Relaxed surfaces of Ba2SnO4 (I4/mmm)

Miller indices refer to the conventional cell with roughly a = 4.1 Å, c = 13.3 Å. A slab's termination, or an adsorbate's site, needn't be the most stable one. Unless it was free, the lattice is the bulk crystal's, which may come from another functional.

A (001) slab (4 Ba, 8 O and 2 Sn atoms), relaxed in r2SCAN:
14
Lattice="4.1664 0 0 0 4.1664 0 0 0 26.6243" pbc="T T F"
O 0 0 7.943
Ba 2.083 2.083 8.058
Sn 0 0 9.981
O 2.083 0 9.985
O 0 2.083 9.985
Ba 2.083 2.083 11.936
O 0 0 12.052
O 2.083 2.083 14.573
Ba 0 0 14.689
O 2.083 0 16.639
O 0 2.083 16.639
Sn 2.083 2.083 16.643
Ba 0 0 18.566
O 2.083 2.083 18.681

A (001) slab (6 Ba, 12 O and 3 Sn atoms), relaxed in r2SCAN with the first 7 atoms held:
21
Lattice="4.1664 0 0 0 4.1664 0 0 0 33.3151" pbc="T T F"
O 2.083 2.083 14.591
Ba 0 0 14.704
O 2.083 0 16.658
O 0 2.083 16.658
Sn 2.083 2.083 16.658
Ba 0 0 18.611
O 2.083 2.083 18.724
O 0 0 7.957
Ba 2.083 2.083 8.071
Sn 0 0 9.994
O 2.083 0 9.998
O 0 2.083 9.998
Ba 2.083 2.083 11.948
O 0 0 12.064
O 0 0 21.251
Ba 2.083 2.083 21.367
Sn 0 0 23.321
O 2.083 0 23.317
O 0 2.083 23.317
Ba 2.083 2.083 25.244
O 0 0 25.359
